Relaxed structures from a DFT study of C on O's site next to N on O's site in Al2O3 (R-3c)

They can include metastable forms, forms that only their symmetry keeps from distorting, and reference structures, such as a clean host or a free molecule. Many lattices were held, and may come from another functional. Learned potentials proposed many of the starting structures, and made any amorphous part.

A supercell with the defect (76 Al, 1 C, 1 N and 112 O atoms, charge +3), relaxed in r2SCAN:
190
Lattice="4.7596 10.9917 -4.3321 7.1393 -9.6178 -4.3321 -11.8989 -1.374 -4.3321" pbc="T T T"
Al 0.02 -0.002 -11.094
Al 0.035 -2.771 -10.625
Al -2.375 1.385 -10.587
Al 2.382 1.373 -10.583
O -3.113 -5.366 -9.751
O -0.928 -4.107 -9.751
O 1.667 -2.863 -9.761
O -0.659 -1.274 -9.785
O 4.045 -1.268 -9.753
O -3.11 2.866 -9.754
O -3.137 -2.813 -9.692
O -3.322 -0.024 -9.693
O 1.469 -0.001 -9.746
O 6.219 -0.008 -9.733
O -0.738 1.238 -9.728
O 4.032 1.258 -9.743
O 1.643 2.847 -9.74
O -0.928 4.103 -9.734
O -3.103 5.39 -9.745
Al -2.252 -1.367 -9.057
Al -4.766 -5.505 -8.914
Al 0.006 -5.487 -8.911
Al 2.392 -1.383 -8.916
Al 7.14 -1.385 -8.893
Al -0.001 2.731 -8.899
Al 4.75 2.75 -8.907
Al -4.759 2.806 -8.921
Al -2.396 6.874 -8.894
Al -4.871 0.142 -8.54
Al -4.759 -8.245 -8.414
Al -2.375 -4.151 -8.449
Al 2.39 -4.125 -8.436
Al 0.032 -0.008 -8.438
Al 4.751 -0.003 -8.416
Al 9.525 -0.001 -8.421
Al -2.375 4.131 -8.423
Al 2.37 4.1 -8.415
Al -4.753 8.254 -8.427
O -3.838 -9.619 -7.583
O -6.407 -8.357 -7.573
O -1.664 -8.354 -7.58
O -4.028 -6.762 -7.574
O 0.73 -6.757 -7.572
O -6.208 -5.484 -7.561
O -1.457 -5.496 -7.583
O 3.312 -5.503 -7.591
O -4.016 -4.252 -7.594
O 0.736 -4.243 -7.598
O 5.49 -4.224 -7.579
O -6.398 -2.628 -7.572
O -1.7 -2.634 -7.602
O 3.109 -2.638 -7.587
O 7.872 -2.627 -7.568
O 0.91 -1.388 -7.586
O 5.685 -1.363 -7.564
O 10.44 -1.37 -7.577
O -1.721 -0.199 -7.611
O -6.436 -0.074 -7.603
O 3.1 -0.119 -7.58
O 7.872 -0.108 -7.569
O -4.053 1.519 -7.638
O 0.702 1.462 -7.562
O 5.482 1.48 -7.58
O 10.244 1.479 -7.56
O -1.469 2.734 -7.584
O 3.291 2.738 -7.581
O 8.068 2.746 -7.574
O -6.223 2.759 -7.582
O -4.022 4.016 -7.577
O 0.719 3.987 -7.574
O 5.479 4.012 -7.588
O -6.402 5.61 -7.593
O -1.641 5.617 -7.579
O 3.114 5.594 -7.584
O 0.945 6.827 -7.556
O -3.819 6.884 -7.586
O -6.402 8.132 -7.604
O -1.622 8.173 -7.617
O -4.027 9.734 -7.583
Al 9.529 -2.756 -6.762
Al -2.394 1.369 -6.814
Al 7.131 1.378 -6.791
Al -7.149 -6.87 -6.74
Al -2.375 -6.876 -6.734
Al 2.378 -6.844 -6.717
Al -4.843 -2.971 -6.716
Al 0.074 -2.791 -6.743
Al 4.758 -2.747 -6.747
Al -7.165 1.414 -6.73
Al 2.37 1.366 -6.741
Al -4.749 5.503 -6.749
Al -0.001 5.461 -6.716
Al 4.762 5.496 -6.742
Al -2.393 9.618 -6.724
C -4.318 -0.875 -6.411
Al -0.002 -5.514 -6.259
Al -2.203 -1.532 -6.253
Al 2.385 -1.372 -6.261
Al 7.132 -1.371 -6.252
Al -7.237 -1.343 -6.33
Al -0.021 2.725 -6.254
Al -9.531 2.758 -6.259
Al -4.778 2.762 -6.259
Al 4.732 2.764 -6.276
Al 7.145 6.877 -6.261
Al 2.38 -9.622 -6.151
Al -4.754 -5.577 -6.242
Al 4.765 -5.482 -6.243
Al -2.372 6.86 -6.249
Al 2.382 6.856 -6.237
N -3.513 -0.12 -5.744
O -5.432 -1.321 -5.558
O 6.399 2.682 -5.46
O 4.037 -9.73 -5.401
O 1.655 -8.128 -5.399
O 6.405 -8.137 -5.419
O -0.93 -6.876 -5.418
O 3.841 -6.864 -5.411
O -3.114 -5.623 -5.409
O 1.65 -5.604 -5.417
O 6.41 -5.608 -5.4
O -5.48 -4.009 -5.382
O -0.726 -4.008 -5.435
O 4.034 -4.007 -5.411
O -3.305 -2.797 -5.428
O 1.468 -2.753 -5.42
O -8.033 -2.727 -5.426
O 6.219 -2.741 -5.401
O -10.237 -1.48 -5.426
O -0.684 -1.501 -5.4
O 4.033 -1.486 -5.417
O -7.868 0.116 -5.42
O 1.642 0.106 -5.415
O 6.424 0.127 -5.367
O -1.015 1.296 -5.432
O -10.443 1.377 -5.412
O -5.705 1.405 -5.385
O 3.829 1.38 -5.424
O -7.885 2.65 -5.412
O -3.123 2.552 -5.404
O 1.625 2.624 -5.409
O -5.487 4.238 -5.419
O -0.743 4.208 -5.413
O 4.022 4.238 -5.417
O -3.296 5.485 -5.423
O 1.45 5.486 -5.403
O 6.212 5.514 -5.421
O -0.727 6.754 -5.412
O 4.03 6.766 -5.418
O 1.646 8.356 -5.419
O 6.425 8.365 -5.424
O 3.834 9.624 -5.426
Al 4.766 -8.234 -4.564
Al -2.347 -4.178 -4.557
Al 2.383 -4.126 -4.574
Al -9.525 0.002 -4.568
Al 0.007 -0.004 -4.558
Al 4.734 0.001 -4.614
Al -2.384 4.135 -4.573
Al 2.373 4.116 -4.573
Al 4.77 8.25 -4.591
Al -4.842 0.131 -4.365
Al 2.377 -6.863 -4.079
Al 0.011 -2.762 -4.074
Al 4.749 -2.759 -4.104
Al -7.184 1.41 -4.083
Al 2.361 1.385 -4.101
Al 0.002 5.496 -4.075
Al 4.75 5.502 -4.098
Al -4.697 -2.816 -3.98
Al -2.325 1.473 -4.003
O 0.924 -4.122 -3.251
O -1.662 -2.863 -3.266
O 3.11 -2.853 -3.253
O -4.05 -1.256 -3.256
O -1.515 -0.007 -3.299
O 3.289 -0.003 -3.272
O 0.701 1.261 -3.257
O 3.109 5.384 -3.25
O 3.108 -5.38 -3.249
O 0.711 -1.258 -3.245
O -6.242 0.028 -3.216
O -3.994 1.276 -3.224
O -1.622 2.901 -3.231
O 3.095 2.859 -3.249
O 0.921 4.127 -3.238
Al -2.379 -1.381 -2.399
Al 2.362 -1.385 -2.413
Al 0.02 2.76 -2.384
Al 0.008 0.004 -1.911
